Relaxed structures from a DFT study of these cases:
- bis(ethylcyclopentadienyl)ruthenium adsorbed on a full inhibitor layer of benzaldehyde (bound by benzaldehyde → C7H5O* + ½ H2; 2.5 per nm²) on bare Ru(0001)
- the reaction Ru(EtCp)2 → C14H17Ru* + H* (by C-H scission; Ru(EtCp)2 = bis(ethylcyclopentadienyl)ruthenium) at a full inhibitor layer of benzaldehyde (bound by benzaldehyde → C7H5O* + ½ H2; 2.5 per nm²) on bare Ru(0001)
- bis(ethylcyclopentadienyl)ruthenium adsorbed on a full inhibitor layer of benzaldehyde (bound by benzaldehyde → C7H5O* + ½ H2; 2.5 per nm²), less one molecule per cell, on bare Ru(0001)
- the reaction Ru(EtCp)2 → C14H17Ru* + H* (by C-H scission; Ru(EtCp)2 = bis(ethylcyclopentadienyl)ruthenium) at a full inhibitor layer of benzaldehyde (bound by benzaldehyde → C7H5O* + ½ H2; 2.5 per nm²), less one molecule per cell, on bare Ru(0001)
- the reaction [C7H5O]* + Ru(EtCp)2 → EtCp* + [C7H5O]Ru(EtCp)* (Ru(EtCp)2 = bis(ethylcyclopentadienyl)ruthenium) at a full inhibitor layer of benzaldehyde (bound by benzaldehyde → C7H5O* + ½ H2; 2.5 per nm²), less one molecule per cell, on bare Ru(0001)

They can include metastable forms and reference structures, such as a clean host or a free molecule. Learned potentials proposed many of the starting structures, and made any amorphous part.

A slab (C42H38O4Ru101), relaxed in r2SCAN+rVV10 with the first 50 atoms held:
185
Lattice="13.485 0 0 -6.7425 11.6784 0 0 0 27.5" pbc="T T F"
Ru 0 1.557 6
Ru 2.697 1.557 6
Ru 5.394 1.557 6
Ru 8.091 1.557 6
Ru 10.788 1.557 6
Ru -1.349 3.893 6
Ru 1.348 3.893 6
Ru 4.045 3.893 6
Ru 6.742 3.893 6
Ru 9.439 3.893 6
Ru -2.697 6.229 6
Ru 0 6.229 6
Ru 2.697 6.229 6
Ru 5.394 6.229 6
Ru 8.091 6.229 6
Ru -4.046 8.564 6
Ru -1.349 8.564 6
Ru 1.348 8.564 6
Ru 4.045 8.564 6
Ru 6.742 8.564 6
Ru -5.394 10.9 6
Ru -2.697 10.9 6
Ru 0 10.9 6
Ru 2.697 10.9 6
Ru 5.394 10.9 6
Ru 1.348 0.779 8.126
Ru 4.045 0.779 8.126
Ru 6.742 0.779 8.126
Ru 9.439 0.779 8.126
Ru 12.136 0.779 8.126
Ru 0 3.114 8.126
Ru 2.697 3.114 8.126
Ru 5.394 3.114 8.126
Ru 8.091 3.114 8.126
Ru 10.788 3.114 8.126
Ru -1.349 5.45 8.126
Ru 1.348 5.45 8.126
Ru 4.045 5.45 8.126
Ru 6.742 5.45 8.126
Ru 9.439 5.45 8.126
Ru -2.697 7.786 8.126
Ru 0 7.786 8.126
Ru 2.697 7.786 8.126
Ru 5.394 7.786 8.126
Ru 8.091 7.786 8.126
Ru -4.046 10.121 8.126
Ru -1.349 10.121 8.126
Ru 1.348 10.121 8.126
Ru 4.045 10.121 8.126
Ru 6.742 10.121 8.126
Ru 0.007 1.565 10.223
Ru 2.714 1.559 10.246
Ru 8.087 1.554 10.219
Ru 10.782 1.561 10.243
Ru -1.349 3.9 10.233
Ru 4.053 3.892 10.25
Ru 6.75 3.889 10.244
Ru 9.442 3.897 10.242
Ru -2.699 6.238 10.234
Ru 0.005 6.214 10.247
Ru 2.712 6.226 10.247
Ru 5.387 6.23 10.243
Ru 8.082 6.233 10.241
Ru -1.344 8.559 10.241
Ru 1.352 8.559 10.228
Ru 4.045 8.572 10.246
Ru 6.736 8.57 10.246
Ru 0.008 10.886 10.23
Ru 5.388 10.912 10.242
Ru 5.388 1.554 10.258
Ru 1.354 3.894 10.256
Ru -4.047 8.565 10.266
Ru -5.391 10.891 10.252
Ru -2.688 10.884 10.252
Ru 2.691 10.896 10.26
Ru 1.348 0.794 12.247
Ru 4.056 0.736 12.303
Ru 6.746 0.758 12.265
Ru 12.166 0.785 12.311
Ru 5.41 3.071 12.317
Ru 8.107 3.079 12.313
Ru 10.777 3.111 12.323
Ru -1.38 5.487 12.339
Ru 4.025 5.481 12.277
Ru 9.418 5.473 12.328
Ru -2.659 7.756 12.291
Ru -0.034 7.77 12.278
Ru 2.712 7.786 12.267
Ru 5.377 7.761 12.283
Ru -4.005 10.143 12.348
Ru -1.347 10.094 12.342
Ru 6.762 10.146 12.311
Ru 9.402 0.788 12.355
Ru 0.035 3.105 12.377
Ru 2.721 3.087 12.393
Ru 1.376 5.471 12.363
Ru 6.725 5.453 12.365
Ru 8.06 7.824 12.353
Ru 1.324 10.066 12.433
Ru 4.019 10.112 12.394
C 7.076 3.662 13.966
C -1.328 4.221 13.955
C 5.426 11.252 13.956
C -2.385 10.288 14.058
O -3.192 11.347 14.105
O 5.983 3.106 14.376
O 11.217 3.437 14.379
C 0.063 4.048 14.389
C 7.467 5.016 14.387
O 6.42 10.535 14.378
C 4.039 11.046 14.401
C 8.505 0.331 14.518
C 9.905 0.53 14.465
C 2.032 2.555 14.528
C 0.591 2.726 14.51
C 2.894 3.687 14.529
C 2.332 5.023 14.511
C 0.927 5.218 14.468
C 8.881 5.368 14.451
C 6.449 6.019 14.492
C 9.226 6.744 14.499
C 6.841 7.406 14.461
C 8.219 7.773 14.514
C 3.518 9.716 14.523
C 2.074 9.543 14.562
C 1.21 10.671 14.562
H 6.124 8.175 14.737
H -0.656 8.303 14.702
H 7.87 1.15 14.841
H 10.335 1.466 14.798
H 9.579 4.632 14.833
H 5.452 5.75 14.823
H -3.254 7.013 14.81
H 2.438 1.603 14.856
H -0.051 1.931 14.866
H 3.917 3.566 14.862
H 2.958 5.841 14.858
H 0.49 6.133 14.853
H 1.686 8.6 14.936
H -5.007 8.76 14.878
H 4.148 8.919 14.902
H 0.203 10.558 14.939
C -2.32 9.511 15.313
C -1.362 8.505 15.508
H 0.771 0.305 16.087
H -3.948 10.572 16.229
C -3.216 9.786 16.357
H -1.492 3.38 16.534
C -1.326 7.772 16.683
H -0.59 6.986 16.816
H 9.732 2.702 16.874
H 6.644 9.058 16.929
H 5.114 11.041 16.895
H 0.913 4.48 17.1
C 0.919 0.377 17.155
H 10.507 1.159 17.224
H 2.89 1.43 17.363
C -1.057 3.49 17.516
H 5.01 8.621 17.456
C -3.183 9.05 17.531
C 9.854 1.929 17.637
C -2.246 8.034 17.697
C 5.896 9.209 17.71
C 2.042 0.949 17.829
H 8.875 1.484 17.821
C 0.212 4.077 17.816
C 5.554 10.696 17.835
C 6.771 11.509 18.132
H -3.897 9.274 18.316
Ru 0.241 1.996 18.463
H -2.222 7.451 18.61
H 6.303 8.819 18.646
H 4.802 10.846 18.616
C -1.664 3.071 18.742
C 10.447 2.503 18.916
C 1.853 0.756 19.232
C 0.397 4.023 19.232
H 9.79 3.297 19.295
C 0.612 0.07 19.417
H 10.474 1.737 19.696
C -0.755 3.397 19.799
H 1.256 4.386 19.775
H 2.527 1.074 20.012
H -6.557 11.453 20.365
H -0.925 3.212 20.849

A slab (C42H38O4Ru101), relaxed in r2SCAN+rVV10 with the first 50 atoms held:
185
Lattice="13.485 0 0 -6.7425 11.6784 0 0 0 27.5" pbc="T T F"
Ru 0 1.557 6
Ru 2.697 1.557 6
Ru 5.394 1.557 6
Ru 8.091 1.557 6
Ru 10.788 1.557 6
Ru -1.349 3.893 6
Ru 1.348 3.893 6
Ru 4.045 3.893 6
Ru 6.742 3.893 6
Ru 9.439 3.893 6
Ru -2.697 6.229 6
Ru 0 6.229 6
Ru 2.697 6.229 6
Ru 5.394 6.229 6
Ru 8.091 6.229 6
Ru -4.046 8.564 6
Ru -1.349 8.564 6
Ru 1.348 8.564 6
Ru 4.045 8.564 6
Ru 6.742 8.564 6
Ru -5.394 10.9 6
Ru -2.697 10.9 6
Ru 0 10.9 6
Ru 2.697 10.9 6
Ru 5.394 10.9 6
Ru 1.348 0.779 8.126
Ru 4.045 0.779 8.126
Ru 6.742 0.779 8.126
Ru 9.439 0.779 8.126
Ru 12.136 0.779 8.126
Ru 0 3.114 8.126
Ru 2.697 3.114 8.126
Ru 5.394 3.114 8.126
Ru 8.091 3.114 8.126
Ru 10.788 3.114 8.126
Ru -1.349 5.45 8.126
Ru 1.348 5.45 8.126
Ru 4.045 5.45 8.126
Ru 6.742 5.45 8.126
Ru 9.439 5.45 8.126
Ru -2.697 7.786 8.126
Ru 0 7.786 8.126
Ru 2.697 7.786 8.126
Ru 5.394 7.786 8.126
Ru 8.091 7.786 8.126
Ru -4.046 10.121 8.126
Ru -1.349 10.121 8.126
Ru 1.348 10.121 8.126
Ru 4.045 10.121 8.126
Ru 6.742 10.121 8.126
Ru 0.007 1.566 10.224
Ru 2.714 1.559 10.245
Ru 8.087 1.554 10.219
Ru 10.782 1.559 10.241
Ru -1.348 3.9 10.232
Ru 6.75 3.888 10.244
Ru 9.441 3.897 10.239
Ru -2.7 6.238 10.233
Ru 0.006 6.214 10.249
Ru 2.712 6.226 10.248
Ru 5.386 6.229 10.243
Ru 8.083 6.232 10.238
Ru -1.343 8.558 10.242
Ru 1.35 8.559 10.229
Ru 4.045 8.573 10.247
Ru 6.736 8.57 10.244
Ru 0.008 10.886 10.231
Ru 5.388 10.912 10.242
Ru 5.388 1.555 10.258
Ru 1.354 3.894 10.257
Ru 4.053 3.892 10.25
Ru -4.046 8.565 10.264
Ru -5.391 10.891 10.252
Ru -2.688 10.884 10.252
Ru 2.691 10.895 10.26
Ru 1.348 0.794 12.246
Ru 4.055 0.737 12.3
Ru 6.746 0.759 12.265
Ru 12.165 0.784 12.312
Ru 5.411 3.072 12.318
Ru 8.109 3.079 12.313
Ru 10.776 3.11 12.314
Ru -1.378 5.486 12.339
Ru 4.026 5.481 12.277
Ru 9.418 5.473 12.324
Ru -2.66 7.754 12.292
Ru -0.034 7.771 12.279
Ru 2.711 7.786 12.267
Ru 5.379 7.761 12.284
Ru 8.06 7.823 12.346
Ru -4.005 10.141 12.348
Ru -1.349 10.094 12.346
Ru 6.761 10.145 12.309
Ru 9.402 0.787 12.357
Ru 0.036 3.105 12.38
Ru 2.721 3.087 12.393
Ru 1.378 5.472 12.368
Ru 6.726 5.453 12.364
Ru 1.324 10.065 12.433
Ru 4.02 10.113 12.396
C -1.323 4.216 13.95
C 7.08 3.663 13.967
C 5.42 11.25 13.957
C -2.388 10.295 14.06
O -3.198 11.353 14.099
O 5.987 3.107 14.377
O 11.213 3.429 14.354
C 0.063 4.038 14.399
C 7.472 5.017 14.387
C 8.885 5.369 14.45
O 6.413 10.527 14.372
C 4.035 11.045 14.407
C 8.499 0.328 14.519
C 9.899 0.53 14.472
C 2.041 2.555 14.53
C 0.599 2.718 14.513
C 2.897 3.69 14.53
C 2.329 5.023 14.52
C 0.924 5.21 14.479
C 6.455 6.022 14.49
C 9.231 6.744 14.502
C 6.848 7.408 14.454
C 8.228 7.774 14.508
C 3.513 9.716 14.526
C 2.071 9.541 14.563
C 1.205 10.668 14.563
H 6.134 8.179 14.733
H -0.688 8.286 14.71
H 7.861 1.147 14.836
H 10.326 1.467 14.807
H 9.586 4.631 14.823
H 5.458 5.755 14.823
H -3.249 7.012 14.813
H 2.45 1.603 14.853
H -0.034 1.912 14.862
H 3.923 3.573 14.858
H 2.953 5.843 14.864
H 0.484 6.126 14.856
H 1.682 8.597 14.933
H -4.997 8.762 14.866
H 4.144 8.917 14.899
H 0.197 10.554 14.935
C -2.326 9.53 15.322
C -1.383 8.511 15.519
H 0.711 0.192 16.104
H -3.927 10.629 16.243
H -1.579 3.048 16.324
C -3.208 9.831 16.37
H 9.169 2.926 16.656
C -1.352 7.787 16.701
H -0.629 6.99 16.833
H 5.203 10.594 16.876
H 6.972 8.795 16.953
C 0.843 0.261 17.175
H 10.332 0.817 17.297
H 2.612 1.621 17.426
H 8.029 1.799 17.403
C -1.404 3.083 17.388
H 5.381 8.172 17.418
C -3.181 9.103 17.55
C 8.914 2.412 17.587
H 0.365 4.445 17.591
C -2.261 8.073 17.718
C 6.182 8.859 17.704
C 5.67 10.296 17.819
C 1.85 1 17.873
C 10.09 1.557 18.067
C -0.39 3.832 18.062
C 6.775 11.249 18.135
H 8.655 3.174 18.325
H -3.887 9.346 18.337
C 11.3 2.386 18.364
Ru -0.111 1.717 18.476
H -2.245 7.494 18.634
H 4.897 10.358 18.592
H 6.597 8.514 18.654
H 9.808 0.994 18.962
C 1.673 0.765 19.273
C -6.189 11.566 19.433
C -0.537 3.602 19.467
C 11.84 2.713 19.65
H 2.271 1.185 20.068
H 0.081 4.017 20.248
H 6.901 11.205 20.372
H 11.475 2.342 20.596

A slab (C42H38O4Ru101), relaxed in r2SCAN+rVV10 with the first 50 atoms held:
185
Lattice="13.485 0 0 -6.7425 11.6784 0 0 0 27.5" pbc="T T F"
Ru 0 1.557 6
Ru 2.697 1.557 6
Ru 5.394 1.557 6
Ru 8.091 1.557 6
Ru 10.788 1.557 6
Ru -1.349 3.893 6
Ru 1.348 3.893 6
Ru 4.045 3.893 6
Ru 6.742 3.893 6
Ru 9.439 3.893 6
Ru -2.697 6.229 6
Ru 0 6.229 6
Ru 2.697 6.229 6
Ru 5.394 6.229 6
Ru 8.091 6.229 6
Ru -4.046 8.564 6
Ru -1.349 8.564 6
Ru 1.348 8.564 6
Ru 4.045 8.564 6
Ru 6.742 8.564 6
Ru -5.394 10.9 6
Ru -2.697 10.9 6
Ru 0 10.9 6
Ru 2.697 10.9 6
Ru 5.394 10.9 6
Ru 1.348 0.779 8.126
Ru 4.045 0.779 8.126
Ru 6.742 0.779 8.126
Ru 9.439 0.779 8.126
Ru 12.136 0.779 8.126
Ru 0 3.114 8.126
Ru 2.697 3.114 8.126
Ru 5.394 3.114 8.126
Ru 8.091 3.114 8.126
Ru 10.788 3.114 8.126
Ru -1.349 5.45 8.126
Ru 1.348 5.45 8.126
Ru 4.045 5.45 8.126
Ru 6.742 5.45 8.126
Ru 9.439 5.45 8.126
Ru -2.697 7.786 8.126
Ru 0 7.786 8.126
Ru 2.697 7.786 8.126
Ru 5.394 7.786 8.126
Ru 8.091 7.786 8.126
Ru -4.046 10.121 8.126
Ru -1.349 10.121 8.126
Ru 1.348 10.121 8.126
Ru 4.045 10.121 8.126
Ru 6.742 10.121 8.126
Ru 8.084 1.556 10.218
Ru -1.353 3.894 10.242
Ru 1.343 3.886 10.207
Ru 6.746 3.901 10.232
Ru 9.451 3.897 10.221
Ru -2.697 6.236 10.212
Ru -0.022 6.224 10.24
Ru 2.72 6.244 10.217
Ru -4.043 8.569 10.237
Ru -1.343 8.555 10.229
Ru 1.346 8.574 10.25
Ru 6.745 8.555 10.234
Ru -0.011 10.884 10.232
Ru 5.39 10.912 10.226
Ru 0.018 1.544 10.257
Ru 10.798 1.545 10.258
Ru 2.7 1.556 10.27
Ru 5.386 1.557 10.259
Ru 4.052 3.902 10.262
Ru 5.397 6.222 10.263
Ru 8.09 6.222 10.257
Ru 4.04 8.575 10.254
Ru -5.388 10.918 10.257
Ru -2.7 10.894 10.253
Ru 2.686 10.906 10.263
Ru 4.122 0.729 12.342
Ru 6.75 0.767 12.252
Ru -0.031 3.072 12.286
Ru 5.427 3.095 12.314
Ru 8.117 3.101 12.284
Ru 10.808 3.111 12.287
Ru 2.681 3.161 12.345
Ru 1.316 5.523 12.262
Ru -2.685 7.771 12.266
Ru -0.047 7.81 12.262
Ru 2.715 7.78 12.264
Ru 5.408 7.784 12.265
Ru -4.061 10.104 12.28
Ru 6.753 10.092 12.271
Ru 9.419 0.83 12.366
Ru 12.177 0.795 12.359
Ru -1.306 5.442 12.398
Ru 4.029 5.495 12.391
Ru 6.77 5.479 12.414
Ru 9.493 5.458 12.355
Ru 8.094 7.806 12.388
Ru -1.411 10.089 12.376
Ru 1.296 10.106 12.435
Ru 3.961 10.117 12.383
Ru 1.316 0.758 12.499
H 2.746 1.565 13.197
C 7.11 3.716 13.935
C 5.295 11.056 13.881
O 6.15 10.157 14.246
C -1.89 10.637 14.239
O 4.474 0.178 14.348
C 1.498 3.784 14.301
C -0.63 5.147 14.307
C 0.882 5.083 14.318
C 1.699 6.252 14.343
O 6.053 3.123 14.379
C 2.915 3.637 14.426
C 7.646 5.006 14.403
C 3.941 11.084 14.396
C 8.588 0.691 14.513
C 9.996 0.683 14.464
C 3.735 4.825 14.499
C 9.096 5.149 14.466
C 3.15 6.119 14.455
C 6.807 6.163 14.53
C 9.668 6.445 14.481
C 7.416 7.48 14.544
C 8.825 7.624 14.506
C 3.252 9.842 14.535
C 1.128 11.118 14.517
C 1.083 0.619 14.645
H 0.895 2.943 14.629
H -1.163 8.042 14.616
C 1.803 9.869 14.588
H 1.237 7.184 14.653
H 10.561 1.543 14.808
H 9.683 4.32 14.847
H -2.8 6.527 14.836
H 8.059 1.572 14.851
H 3.285 2.735 14.898
H 5.813 6.077 14.942
H 3.7 6.943 14.899
H 6.824 8.316 14.895
H -4.22 8.547 14.867
H 3.799 8.986 14.911
H 0.119 11.161 14.888
H 4.703 4.684 14.951
H -0.73 1.866 15.148
H 1.273 9.05 15.059
H -4.166 10.74 15.216
O -1.283 4.957 15.324
C -0.046 1.072 15.43
C -1.732 9.9 15.52
C -5.062 11.285 15.464
C -1.324 8.564 15.562
C 13.254 0.252 16.592
C -5.874 11.016 16.61
H 2.15 4.278 16.745
C -1.95 10.575 16.731
H -2.283 11.605 16.696
Ru 1.606 1.354 16.828
H -0.84 6.864 16.774
C -1.135 7.908 16.769
H 4.303 2.633 16.855
H 4.494 11.439 16.942
C 3.393 2.541 17.431
C 2.258 3.404 17.369
H -5.686 10.251 17.351
C 12.047 0.274 17.476
H 11.713 1.31 17.596
H -0.507 3.896 17.623
C -1.757 9.921 17.938
C -1.349 8.59 17.963
C 1.271 2.947 18.293
C 3.122 1.543 18.41
C -0.037 3.615 18.571
H 3.787 0.753 18.717
H 5.769 10.241 18.725
C 5.484 11.29 18.834
C 1.818 1.791 18.94
H 0.764 5.598 18.95
H -1.199 8.085 18.91
H -1.924 10.446 18.871
H -0.707 2.904 19.063
H 13.003 0.107 19.417
C 0.126 4.862 19.444
H 4.556 11.323 19.405
H -0.842 5.328 19.638
H 1.333 1.214 19.713
H 0.585 4.616 20.404

A slab (C42H38O4Ru101), relaxed in r2SCAN+rVV10 with the first 50 atoms held:
185
Lattice="13.485 0 0 -6.7425 11.6784 0 0 0 27.5" pbc="T T F"
Ru 0 1.557 6
Ru 2.697 1.557 6
Ru 5.394 1.557 6
Ru 8.091 1.557 6
Ru 10.788 1.557 6
Ru -1.349 3.893 6
Ru 1.348 3.893 6
Ru 4.045 3.893 6
Ru 6.742 3.893 6
Ru 9.439 3.893 6
Ru -2.697 6.229 6
Ru 0 6.229 6
Ru 2.697 6.229 6
Ru 5.394 6.229 6
Ru 8.091 6.229 6
Ru -4.046 8.564 6
Ru -1.349 8.564 6
Ru 1.348 8.564 6
Ru 4.045 8.564 6
Ru 6.742 8.564 6
Ru -5.394 10.9 6
Ru -2.697 10.9 6
Ru 0 10.9 6
Ru 2.697 10.9 6
Ru 5.394 10.9 6
Ru 1.348 0.779 8.126
Ru 4.045 0.779 8.126
Ru 6.742 0.779 8.126
Ru 9.439 0.779 8.126
Ru 12.136 0.779 8.126
Ru 0 3.114 8.126
Ru 2.697 3.114 8.126
Ru 5.394 3.114 8.126
Ru 8.091 3.114 8.126
Ru 10.788 3.114 8.126
Ru -1.349 5.45 8.126
Ru 1.348 5.45 8.126
Ru 4.045 5.45 8.126
Ru 6.742 5.45 8.126
Ru 9.439 5.45 8.126
Ru -2.697 7.786 8.126
Ru 0 7.786 8.126
Ru 2.697 7.786 8.126
Ru 5.394 7.786 8.126
Ru 8.091 7.786 8.126
Ru -4.046 10.121 8.126
Ru -1.349 10.121 8.126
Ru 1.348 10.121 8.126
Ru 4.045 10.121 8.126
Ru 6.742 10.121 8.126
Ru 8.084 1.556 10.218
Ru -1.353 3.894 10.242
Ru 1.343 3.886 10.207
Ru 6.746 3.901 10.232
Ru 9.451 3.897 10.221
Ru -2.697 6.236 10.212
Ru -0.023 6.224 10.241
Ru 2.72 6.244 10.217
Ru -4.043 8.569 10.237
Ru -1.343 8.555 10.229
Ru 1.346 8.574 10.25
Ru 6.745 8.555 10.234
Ru -0.011 10.884 10.232
Ru 5.39 10.912 10.226
Ru 0.018 1.544 10.257
Ru 10.798 1.545 10.258
Ru 2.7 1.556 10.27
Ru 5.386 1.556 10.26
Ru 4.051 3.902 10.263
Ru 5.397 6.222 10.263
Ru 8.09 6.222 10.257
Ru 4.04 8.575 10.253
Ru -5.388 10.918 10.257
Ru -2.7 10.894 10.253
Ru 2.686 10.906 10.263
Ru 4.122 0.729 12.342
Ru 6.75 0.767 12.252
Ru -0.031 3.072 12.287
Ru 5.427 3.095 12.315
Ru 8.117 3.101 12.284
Ru 10.809 3.111 12.287
Ru 2.68 3.161 12.346
Ru 1.316 5.523 12.262
Ru -2.685 7.771 12.266
Ru -0.048 7.811 12.262
Ru 2.715 7.779 12.264
Ru 5.408 7.784 12.265
Ru -4.061 10.104 12.279
Ru 6.753 10.092 12.27
Ru 9.419 0.83 12.366
Ru 12.177 0.795 12.36
Ru -1.306 5.442 12.398
Ru 4.029 5.496 12.392
Ru 6.77 5.479 12.413
Ru 9.493 5.458 12.355
Ru 8.093 7.806 12.388
Ru -1.411 10.089 12.375
Ru 1.296 10.106 12.437
Ru 3.961 10.116 12.383
Ru 1.315 0.759 12.499
H 2.746 1.564 13.198
C 7.111 3.717 13.935
C 5.295 11.056 13.881
O 6.15 10.156 14.245
C -1.889 10.636 14.239
O 4.476 0.178 14.35
C 1.503 3.78 14.303
C -0.628 5.141 14.305
C 0.884 5.079 14.317
C 1.698 6.25 14.343
O 6.054 3.124 14.38
C 2.921 3.637 14.428
C 7.648 5.007 14.403
C 3.942 11.084 14.397
C 8.586 0.686 14.513
C 9.995 0.681 14.465
C 3.737 4.827 14.499
C 9.098 5.149 14.466
C 3.15 6.12 14.454
C 6.809 6.164 14.53
C 9.67 6.444 14.481
C 7.42 7.481 14.544
C 8.829 7.624 14.506
C 3.256 9.84 14.536
C 1.129 11.112 14.518
C 1.08 0.62 14.645
H 0.903 2.939 14.637
H -1.15 8.044 14.613
C 1.807 9.863 14.589
H 1.234 7.18 14.654
H 10.558 1.542 14.809
H 9.684 4.319 14.847
H -2.797 6.525 14.836
H 8.056 1.565 14.852
H 3.294 2.737 14.901
H 5.816 6.078 14.943
H 3.698 6.945 14.898
H 6.829 8.317 14.897
H -4.216 8.545 14.867
H 3.805 8.985 14.911
H 0.121 11.152 14.891
H 4.706 4.688 14.952
H 1.279 9.043 15.06
H -0.735 1.86 15.154
H -4.165 10.742 15.206
O -1.282 4.947 15.321
C -0.05 1.067 15.432
C -1.736 9.896 15.519
C -5.061 11.284 15.458
C -1.319 8.562 15.559
C 13.256 0.242 16.592
C -5.869 11.009 16.604
H 2.176 4.27 16.741
C -1.967 10.565 16.732
H -2.306 11.593 16.699
Ru 1.605 1.351 16.827
H -0.834 6.861 16.768
C -1.136 7.903 16.765
H 4.311 2.605 16.875
H 4.482 11.48 16.941
H -5.679 10.243 17.343
C 3.395 2.523 17.444
C 2.269 3.397 17.368
C 12.059 0.261 17.489
H -0.504 3.9 17.595
H 11.76 1.299 17.666
C -1.78 9.907 17.937
C -1.362 8.579 17.96
C 1.269 2.952 18.283
C 3.105 1.532 18.423
C -0.035 3.634 18.548
H 5.706 10.143 18.637
H 3.76 0.736 18.74
C 5.494 11.2 18.807
C 1.799 1.793 18.939
H 0.775 5.62 18.888
H -1.218 8.07 18.906
H -1.959 10.426 18.871
H -0.708 2.936 19.054
C 0.135 4.896 19.397
H 4.588 11.263 19.411
H 6.32 11.615 19.386
H -0.831 5.369 19.583
H 1.299 1.226 19.71
H 0.595 4.667 20.361

A slab (C42H38O4Ru101), relaxed in r2SCAN+rVV10 with the first 50 atoms held:
185
Lattice="13.485 0 0 -6.7425 11.6784 0 0 0 27.5" pbc="T T F"
Ru 0 1.557 6
Ru 2.697 1.557 6
Ru 5.394 1.557 6
Ru 8.091 1.557 6
Ru 10.788 1.557 6
Ru -1.349 3.893 6
Ru 1.348 3.893 6
Ru 4.045 3.893 6
Ru 6.742 3.893 6
Ru 9.439 3.893 6
Ru -2.697 6.229 6
Ru 0 6.229 6
Ru 2.697 6.229 6
Ru 5.394 6.229 6
Ru 8.091 6.229 6
Ru -4.046 8.564 6
Ru -1.349 8.564 6
Ru 1.348 8.564 6
Ru 4.045 8.564 6
Ru 6.742 8.564 6
Ru -5.394 10.9 6
Ru -2.697 10.9 6
Ru 0 10.9 6
Ru 2.697 10.9 6
Ru 5.394 10.9 6
Ru 1.348 0.779 8.126
Ru 4.045 0.779 8.126
Ru 6.742 0.779 8.126
Ru 9.439 0.779 8.126
Ru 12.136 0.779 8.126
Ru 0 3.114 8.126
Ru 2.697 3.114 8.126
Ru 5.394 3.114 8.126
Ru 8.091 3.114 8.126
Ru 10.788 3.114 8.126
Ru -1.349 5.45 8.126
Ru 1.348 5.45 8.126
Ru 4.045 5.45 8.126
Ru 6.742 5.45 8.126
Ru 9.439 5.45 8.126
Ru -2.697 7.786 8.126
Ru 0 7.786 8.126
Ru 2.697 7.786 8.126
Ru 5.394 7.786 8.126
Ru 8.091 7.786 8.126
Ru -4.046 10.121 8.126
Ru -1.349 10.121 8.126
Ru 1.348 10.121 8.126
Ru 4.045 10.121 8.126
Ru 6.742 10.121 8.126
Ru 0 1.561 10.236
Ru 8.09 1.558 10.233
Ru -1.354 3.897 10.246
Ru 1.341 3.895 10.212
Ru 6.752 3.893 10.239
Ru 9.45 3.898 10.231
Ru -2.698 6.24 10.213
Ru -0.02 6.232 10.245
Ru 2.716 6.237 10.229
Ru -4.044 8.571 10.238
Ru -1.347 8.561 10.235
Ru 6.736 8.56 10.242
Ru 5.384 10.906 10.241
Ru 2.702 1.572 10.256
Ru 5.382 1.553 10.252
Ru 10.8 1.565 10.259
Ru 4.048 3.897 10.27
Ru 5.389 6.221 10.263
Ru 8.086 6.223 10.258
Ru 1.34 8.575 10.258
Ru 4.05 8.568 10.267
Ru -5.398 10.895 10.25
Ru -2.685 10.895 10.256
Ru 0.001 10.881 10.252
Ru 2.697 10.9 10.258
Ru 1.36 0.765 12.264
Ru 4.037 0.768 12.306
Ru 6.728 0.775 12.253
Ru 9.449 0.839 12.32
Ru -0.028 3.069 12.298
Ru 2.663 3.112 12.339
Ru 5.418 3.077 12.323
Ru 8.129 3.065 12.316
Ru 10.81 3.103 12.301
Ru 1.313 5.538 12.288
Ru -2.679 7.781 12.27
Ru -0.043 7.84 12.278
Ru 2.712 7.797 12.27
Ru 5.394 7.783 12.28
Ru -4.042 10.112 12.273
Ru 6.768 10.143 12.308
Ru 12.161 0.832 12.378
Ru -1.317 5.455 12.387
Ru 4.006 5.488 12.396
Ru 6.757 5.467 12.396
Ru 9.481 5.471 12.356
Ru 8.078 7.806 12.378
Ru -1.388 10.141 12.439
Ru 1.34 10.107 12.378
Ru 4.012 10.106 12.37
C 5.395 11.175 13.939
C 7.103 3.636 13.959
H 9.675 0.795 14.176
C -1.95 10.796 14.244
C 2.889 11.312 14.197
O 4.202 0.256 14.333
C 1.371 3.636 14.34
C 0.821 4.977 14.33
C -0.679 5.172 14.308
O 6.506 10.602 14.325
O 6.048 3.049 14.4
C 7.6 4.959 14.395
C 1.684 6.111 14.398
C 2.783 3.438 14.478
C 3.645 4.601 14.524
C 9.043 5.146 14.466
C 3.123 5.916 14.499
C 6.725 6.091 14.518
C 9.572 6.457 14.489
C 7.297 7.428 14.517
C 8.704 7.615 14.503
C 4.148 10.682 14.54
H 0.706 2.836 14.663
H 1.265 7.065 14.711
H 0.78 11.369 14.736
H 9.653 4.332 14.843
H -2.897 6.554 14.844
H -1.682 8.144 14.76
H 6.686 8.261 14.847
C 1.686 10.772 14.765
H 3.15 2.52 14.926
H 4.637 4.42 14.91
H 5.731 5.969 14.923
H 3.711 6.728 14.911
H -4.37 8.547 14.871
O -1.35 5.165 15.327
C 4.14 9.578 15.428
C -1.675 10.135 15.54
H 1.131 1.014 15.576
C 1.737 9.666 15.607
H 12.183 2.237 15.657
C -1.585 8.747 15.66
H 5.098 9.164 15.719
C 2.962 9.084 15.952
H 0.822 9.3 16.052
H -5.325 9.868 16.275
C 0.44 1.032 16.409
C -0.848 1.651 16.444
H 5.213 0.326 16.578
H 2.981 8.257 16.653
C -1.48 10.928 16.678
H 2.361 4.353 16.922
C -1.359 8.152 16.893
H -1.327 7.072 16.965
H 3.798 2.041 17.16
H -0.144 5.231 17.32
C -5.084 9.77 17.336
H -4.177 9.17 17.437
H 4.562 3.602 17.455
H -4.009 11.623 17.527
C 0.658 0.35 17.646
C 12.048 1.351 17.71
C 1.765 4.173 17.804
H 7.576 9.234 17.812
C 4.338 2.632 17.904
C -1.209 10.336 17.903
C -4.908 11.162 17.946
H 11.077 1.679 18.049
Ru 0.393 2.483 18.04
C 0.443 4.664 18.026
C -1.164 8.949 18.019
H 5.291 2.142 18.112
C 12.973 0.548 18.448
H -1.039 10.959 18.774
C 2.169 3.407 18.943
H -0.966 8.487 18.979
H -4.753 11.094 19.027
C 3.511 2.784 19.173
C 0.018 4.207 19.311
H 12.82 0.154 19.442
H 3.376 1.808 19.651
H -0.937 4.406 19.773
C 1.079 3.43 19.872
H 4.065 3.401 19.892
H 1.071 2.949 20.839
